Relaxed surfaces of ScTi4N5 (Immm)

Miller indices refer to the conventional cell with roughly a = 3.0 Å, b = 4.3 Å, c = 15.2 Å. A slab's termination, or an adsorbate's site, needn't be the most stable one. Unless it was free, the lattice is the bulk crystal's, which may come from another functional.

A (010) slab (20 N, 4 Sc and 16 Ti atoms), relaxed in RPBE:
40
Lattice="3.0549 0 0 0 15.2799 0 0 0 21.3913" pbc="T T F"
Sc 0 0 7.401
N 1.527 1.638 7.407
N 1.527 7.64 7.425
N 1.527 13.642 7.407
N 1.527 4.614 7.451
N 1.527 10.666 7.451
Ti 0 3.117 7.623
Ti 0 6.114 7.633
Ti 0 9.166 7.633
Ti 0 12.163 7.623
N 0 0 9.509
Ti 1.527 1.533 9.627
N 0 3.058 9.578
N 0 6.067 9.619
N 0 9.213 9.619
N 0 12.222 9.578
Ti 1.527 13.747 9.627
Ti 1.527 4.564 9.696
Sc 1.527 7.64 9.69
Ti 1.527 10.716 9.696
Sc 0 0 11.701
Ti 0 3.076 11.695
Ti 0 12.204 11.695
N 1.527 1.573 11.773
N 1.527 4.582 11.814
Ti 0 6.107 11.764
Ti 0 9.173 11.764
N 1.527 10.698 11.814
N 1.527 13.707 11.773
N 1.527 7.64 11.882
Ti 1.527 1.526 13.758
Ti 1.527 4.523 13.768
Ti 1.527 10.757 13.768
Ti 1.527 13.754 13.758
N 0 3.026 13.94
N 0 12.254 13.94
N 0 0 13.966
N 0 6.002 13.985
Sc 1.527 7.64 13.99
N 0 9.277 13.985

A (010) slab with O added as an adsorbate (40 N, 1 O, 8 Sc and 32 Ti atoms), relaxed in RPBE with the first 40 atoms held:
81
Lattice="6.1099 0 0 0 15.2799 0 0 0 21.3913" pbc="T T F"
Sc 0 0 6.151
Sc 3.055 0 6.151
N 1.527 1.638 6.157
N 4.582 1.638 6.157
N 1.527 4.614 6.201
N 4.582 4.614 6.201
N 1.527 7.64 6.175
N 4.582 7.64 6.175
N 1.527 10.666 6.201
N 4.582 10.666 6.201
N 1.527 13.642 6.157
N 4.582 13.642 6.157
Ti 0 3.117 6.373
Ti 3.055 3.117 6.373
Ti 0 6.114 6.383
Ti 3.055 6.114 6.383
Ti 0 9.166 6.383
Ti 3.055 9.166 6.383
Ti 0 12.163 6.373
Ti 3.055 12.163 6.373
N 0 0 8.259
N 3.055 0 8.259
N 0 3.058 8.328
N 3.055 3.058 8.328
N 0 12.222 8.328
N 3.055 12.222 8.328
Ti 1.527 1.533 8.377
Ti 4.582 1.533 8.377
Ti 1.527 4.564 8.446
Ti 4.582 4.564 8.446
N 0 6.067 8.369
N 3.055 6.067 8.369
Sc 1.527 7.64 8.44
Sc 4.582 7.64 8.44
N 0 9.213 8.369
N 3.055 9.213 8.369
Ti 1.527 10.716 8.446
Ti 4.582 10.716 8.446
Ti 1.527 13.747 8.377
Ti 4.582 13.747 8.377
Ti 3.057 12.208 10.447
Ti 6.108 12.208 10.447
Sc 0.026 0.035 10.483
Sc 3.029 0.035 10.483
N 1.527 1.6 10.457
N 4.582 1.575 10.543
Ti 0.025 3.05 10.46
Ti 3.03 3.05 10.46
Ti 3.057 6.096 10.522
Ti 6.107 6.096 10.522
Ti 3.056 9.167 10.519
Ti 6.109 9.167 10.519
N 1.527 13.709 10.539
N 4.582 13.717 10.538
N 1.527 4.571 10.568
N 4.582 4.572 10.574
N 1.527 7.632 10.632
N 4.582 7.634 10.632
N 1.528 10.698 10.563
N 4.583 10.7 10.563
Ti 4.582 1.539 12.539
Ti 1.527 4.492 12.532
Ti 4.583 4.531 12.525
Ti 1.528 10.736 12.518
Ti 4.582 10.753 12.518
Ti 1.528 13.721 12.529
Ti 4.583 13.77 12.526
N 3.075 3.032 12.66
N 6.09 3.032 12.66
N -0.001 5.997 12.728
N 3.056 5.997 12.729
Sc 1.528 7.623 12.743
Sc 4.583 7.637 12.744
N 0.002 9.269 12.729
N 3.054 9.269 12.729
N 0.003 12.238 12.682
N 3.052 12.238 12.682
N 3.088 15.229 12.722
N 6.078 15.229 12.722
Ti 1.527 1.476 13.189
O 1.526 1.538 14.837

A (010) slab with O added as an adsorbate (40 N, 1 O, 8 Sc and 32 Ti atoms), relaxed in RPBE with the first 40 atoms held:
81
Lattice="6.1099 0 0 0 15.2799 0 0 0 21.3913" pbc="T T F"
Sc 0 0 6.151
Sc 3.055 0 6.151
N 1.527 1.638 6.157
N 4.582 1.638 6.157
N 1.527 4.614 6.201
N 4.582 4.614 6.201
N 1.527 7.64 6.175
N 4.582 7.64 6.175
N 1.527 10.666 6.201
N 4.582 10.666 6.201
N 1.527 13.642 6.157
N 4.582 13.642 6.157
Ti 0 3.117 6.373
Ti 3.055 3.117 6.373
Ti 0 6.114 6.383
Ti 3.055 6.114 6.383
Ti 0 9.166 6.383
Ti 3.055 9.166 6.383
Ti 0 12.163 6.373
Ti 3.055 12.163 6.373
N 0 0 8.259
N 3.055 0 8.259
N 0 3.058 8.328
N 3.055 3.058 8.328
N 0 12.222 8.328
N 3.055 12.222 8.328
Ti 1.527 1.533 8.377
Ti 4.582 1.533 8.377
Ti 1.527 4.564 8.446
Ti 4.582 4.564 8.446
N 0 6.067 8.369
N 3.055 6.067 8.369
Sc 1.527 7.64 8.44
Sc 4.582 7.64 8.44
N 0 9.213 8.369
N 3.055 9.213 8.369
Ti 1.527 10.716 8.446
Ti 4.582 10.716 8.446
Ti 1.527 13.747 8.377
Ti 4.582 13.747 8.377
Sc 0 0 10.448
Sc 3.055 0 10.449
Ti 0 3.067 10.443
Ti 3.055 3.066 10.433
Ti 0 12.213 10.443
Ti 3.055 12.214 10.433
N 1.527 1.57 10.518
N 4.583 1.57 10.518
N 1.527 13.71 10.518
N 4.583 13.71 10.518
N 1.534 4.577 10.559
N 4.575 4.577 10.559
Ti 0 6.151 10.581
Ti 3.055 6.16 10.584
Ti 0 9.129 10.581
Ti 3.055 9.12 10.584
N 1.534 10.702 10.559
N 4.575 10.702 10.559
N 1.528 7.64 10.679
N 4.582 7.64 10.679
Ti 1.527 1.516 12.504
Ti 4.583 1.516 12.504
Ti 1.531 4.505 12.51
Ti 4.579 4.505 12.51
Ti 1.531 10.775 12.51
Ti 4.579 10.775 12.51
Ti 1.527 13.764 12.504
Ti 4.583 13.764 12.504
N 0 5.866 12.581
N 0 9.414 12.581
N 0 0 12.711
N 3.055 0 12.708
N 0 3 12.678
N 3.055 2.997 12.675
N 0 12.28 12.678
N 3.055 12.283 12.675
N 3.055 5.96 12.774
N 3.055 9.32 12.774
Sc 1.423 7.64 13.102
Sc 4.687 7.64 13.102
O 0 7.64 14.455

A (010) slab (40 N, 8 Sc and 32 Ti atoms), relaxed in RPBE with the first 40 atoms held:
80
Lattice="6.1099 0 0 0 15.2799 0 0 0 21.3913" pbc="T T F"
Sc 0 0 6.151
Sc 3.055 0 6.151
N 1.527 1.638 6.157
N 4.582 1.638 6.157
N 1.527 4.614 6.201
N 4.582 4.614 6.201
N 1.527 7.64 6.175
N 4.582 7.64 6.175
N 1.527 10.666 6.201
N 4.582 10.666 6.201
N 1.527 13.642 6.157
N 4.582 13.642 6.157
Ti 0 3.117 6.373
Ti 3.055 3.117 6.373
Ti 0 6.114 6.383
Ti 3.055 6.114 6.383
Ti 0 9.166 6.383
Ti 3.055 9.166 6.383
Ti 0 12.163 6.373
Ti 3.055 12.163 6.373
N 0 0 8.259
N 3.055 0 8.259
N 0 3.058 8.328
N 3.055 3.058 8.328
N 0 12.222 8.328
N 3.055 12.222 8.328
Ti 1.527 1.533 8.377
Ti 4.582 1.533 8.377
Ti 1.527 4.564 8.446
Ti 4.582 4.564 8.446
N 0 6.067 8.369
N 3.055 6.067 8.369
Sc 1.527 7.64 8.44
Sc 4.582 7.64 8.44
N 0 9.213 8.369
N 3.055 9.213 8.369
Ti 1.527 10.716 8.446
Ti 4.582 10.716 8.446
Ti 1.527 13.747 8.377
Ti 4.582 13.747 8.377
Ti 0 3.075 10.447
Ti 3.055 3.075 10.447
Ti 0 12.206 10.448
Ti 3.055 12.206 10.448
Sc 0 0 10.452
Sc 3.055 0 10.453
N 1.527 1.574 10.523
N 4.582 1.574 10.522
Ti 0 6.109 10.518
Ti 3.055 6.109 10.518
Ti 0 9.172 10.518
Ti 3.055 9.171 10.518
N 1.527 13.707 10.522
N 4.582 13.707 10.522
N 1.527 4.582 10.564
N 4.582 4.582 10.564
N 1.527 7.64 10.632
N 4.582 7.64 10.632
N 1.528 10.698 10.564
N 4.583 10.698 10.564
Ti 1.527 1.53 12.509
Ti 4.582 1.529 12.509
Ti 1.527 4.526 12.52
Ti 4.583 4.525 12.52
Ti 1.528 10.755 12.519
Ti 4.582 10.754 12.519
Ti 1.528 13.752 12.509
Ti 4.583 13.753 12.509
N 0 0.001 12.718
N 3.055 0.001 12.718
N 0 3.025 12.69
N 3.055 3.025 12.69
N 0 6.002 12.737
N 3.055 6.002 12.737
Sc 1.528 7.64 12.741
Sc 4.583 7.64 12.741
N 0 9.278 12.736
N 3.055 9.278 12.736
N 0 12.257 12.691
N 3.055 12.257 12.691

A (105) slab (20 N, 4 Sc and 16 Ti atoms), relaxed in RPBE:
40
Lattice="4.3276 0 0 -2.1638 10.8027 0 0 0 21.475" pbc="T T F"
Sc 2.164 2.185 7.439
N 0 10.731 7.413
N 0 2.188 7.484
N 2.164 4.414 7.491
N 0 6.494 7.466
N 2.164 8.631 7.49
Ti 0.001 8.594 7.647
Ti 2.164 10.721 7.63
Ti 0 4.417 7.673
Ti 2.164 6.519 7.685
N 0 0.005 9.596
N 2.164 2.217 9.602
N 0 4.325 9.649
N 0 8.604 9.615
Sc 2.164 0.042 9.682
Ti 0 2.208 9.663
Ti 2.164 4.309 9.739
Ti 0 6.447 9.673
N 2.164 6.487 9.663
Ti 2.163 8.641 9.718
Ti 0 4.341 11.736
Ti 0 0.01 11.757
N 0 2.163 11.812
Ti 2.164 2.204 11.802
N 2.164 4.325 11.826
Ti 2.164 6.442 11.812
Sc 0 8.608 11.793
N 2.164 0.046 11.86
N 0 6.433 11.873
N 2.164 8.645 11.88
Ti 2.163 0.056 13.828
Ti 0 2.131 13.79
Ti 2.164 4.233 13.802
Ti 2.163 8.732 13.845
N 0 0.019 13.985
N 2.164 2.157 14.009
N 0 4.236 13.984
Sc 0 6.465 14.036
N 2.164 6.463 13.991
N 0 8.722 14.062

A (105) slab with O added as an adsorbate (40 N, 1 O, 8 Sc and 32 Ti atoms), relaxed in RPBE with the first 40 atoms held:
81
Lattice="8.6551 0 0 -2.1638 10.8027 0 0 0 21.475" pbc="T T F"
N 0 2.188 6.234
Sc 2.164 2.185 6.189
N 4.328 2.188 6.234
Sc 6.491 2.185 6.189
N 2.164 4.414 6.241
N 6.492 4.414 6.241
N 0 6.494 6.216
N 4.328 6.494 6.216
N 2.164 8.631 6.24
N 6.492 8.631 6.24
N 0 10.731 6.163
N 4.328 10.731 6.163
Ti 0 4.417 6.423
Ti 4.327 4.417 6.423
Ti 2.164 6.519 6.435
Ti 6.491 6.519 6.435
Ti 0.001 8.594 6.397
Ti 4.328 8.594 6.397
Ti 2.164 10.721 6.38
Ti 6.492 10.721 6.38
N 0 0.005 8.346
N 4.328 0.005 8.346
Sc 2.164 0.042 8.432
Sc 6.491 0.042 8.432
Ti 0 2.208 8.413
N 2.164 2.217 8.352
Ti 4.328 2.208 8.413
N 6.491 2.217 8.352
N 0 4.325 8.399
N 4.327 4.325 8.399
Ti 0 6.447 8.423
Ti 4.328 6.447 8.423
N 2.164 6.487 8.413
N 6.491 6.487 8.413
N 0 8.604 8.365
N 4.328 8.604 8.365
Ti 2.164 4.309 8.489
Ti 6.492 4.309 8.489
Ti 2.163 8.641 8.468
Ti 6.491 8.641 8.468
Ti 0.004 0.016 10.511
Ti 4.322 0.021 10.514
Ti 6.492 2.215 10.537
Ti 2.165 2.254 10.545
Ti 0.072 4.34 10.513
Ti 4.255 4.338 10.512
Sc 0.002 8.6 10.543
Sc 4.326 8.605 10.542
N 2.165 0.058 10.621
N 6.491 0.053 10.61
N 0.001 2.17 10.571
N 4.327 2.171 10.57
N 2.164 4.322 10.601
N 6.492 4.321 10.58
N 0 6.432 10.629
Ti 2.164 6.409 10.598
N 4.328 6.431 10.628
Ti 6.492 6.432 10.563
N 6.492 8.645 10.631
N 2.164 8.651 10.631
Ti -0.01 2.145 12.545
Ti 4.337 2.146 12.546
Ti 2.167 0.046 12.579
Ti 6.49 0.059 12.574
Ti 6.491 4.234 12.552
Ti 2.172 8.732 12.592
Ti 6.486 8.742 12.593
N 0.003 0.024 12.726
N 4.324 0.03 12.728
N 2.163 2.139 12.711
N 6.492 2.162 12.736
N -0.037 4.235 12.713
N 4.365 4.236 12.713
N 2.164 6.532 12.693
N 6.491 6.466 12.726
Sc -0.003 6.467 12.81
Sc 4.331 6.464 12.808
N -0.003 8.729 12.802
N 4.329 8.729 12.801
Ti 2.163 4.242 13.179
O 2.163 4.368 14.835

A (105) slab (40 N, 8 Sc and 32 Ti atoms), relaxed in RPBE with the first 40 atoms held:
80
Lattice="8.6551 0 0 -2.1638 10.8027 0 0 0 21.475" pbc="T T F"
N 0 2.188 6.234
Sc 2.164 2.185 6.189
N 4.328 2.188 6.234
Sc 6.491 2.185 6.189
N 2.164 4.414 6.241
N 6.492 4.414 6.241
N 0 6.494 6.216
N 4.328 6.494 6.216
N 2.164 8.631 6.24
N 6.492 8.631 6.24
N 0 10.731 6.163
N 4.328 10.731 6.163
Ti 0 4.417 6.423
Ti 4.327 4.417 6.423
Ti 2.164 6.519 6.435
Ti 6.491 6.519 6.435
Ti 0.001 8.594 6.397
Ti 4.328 8.594 6.397
Ti 2.164 10.721 6.38
Ti 6.492 10.721 6.38
N 0 0.005 8.346
N 4.328 0.005 8.346
Sc 2.164 0.042 8.432
Sc 6.491 0.042 8.432
Ti 0 2.208 8.413
N 2.164 2.217 8.352
Ti 4.328 2.208 8.413
N 6.491 2.217 8.352
N 0 4.325 8.399
N 4.327 4.325 8.399
Ti 0 6.447 8.423
Ti 4.328 6.447 8.423
N 2.164 6.487 8.413
N 6.491 6.487 8.413
N 0 8.604 8.365
N 4.328 8.604 8.365
Ti 2.164 4.309 8.489
Ti 6.492 4.309 8.489
Ti 2.163 8.641 8.468
Ti 6.491 8.641 8.468
Ti 0 0.01 10.504
Ti 4.326 0.01 10.503
Ti 2.164 2.21 10.547
Ti 6.493 2.209 10.547
Ti 0 4.346 10.482
Ti 4.328 4.346 10.482
Sc 0 8.611 10.543
Sc 4.328 8.61 10.543
N 2.164 0.051 10.609
N 6.491 0.051 10.61
N 0.001 2.166 10.562
N 4.328 2.166 10.562
N 2.164 4.329 10.579
N 6.492 4.328 10.578
N 0 6.436 10.622
Ti 2.164 6.445 10.559
N 4.328 6.436 10.622
Ti 6.493 6.446 10.557
N 2.164 8.649 10.629
N 6.492 8.649 10.63
Ti -0.004 2.141 12.538
Ti 4.331 2.141 12.538
Ti 2.164 4.236 12.55
Ti 6.491 4.243 12.55
Ti 2.167 0.064 12.575
Ti 6.491 0.063 12.575
Ti 2.165 8.732 12.594
Ti 6.492 8.738 12.594
N 0.001 0.027 12.731
N 4.327 0.027 12.731
N 0.002 4.243 12.735
N 4.327 4.244 12.735
N 2.164 6.477 12.739
N 6.492 6.469 12.741
N 2.164 2.163 12.752
N 6.492 2.163 12.756
Sc 0 6.47 12.785
Sc 4.328 6.469 12.785
N -0.001 8.73 12.809
N 4.328 8.729 12.81
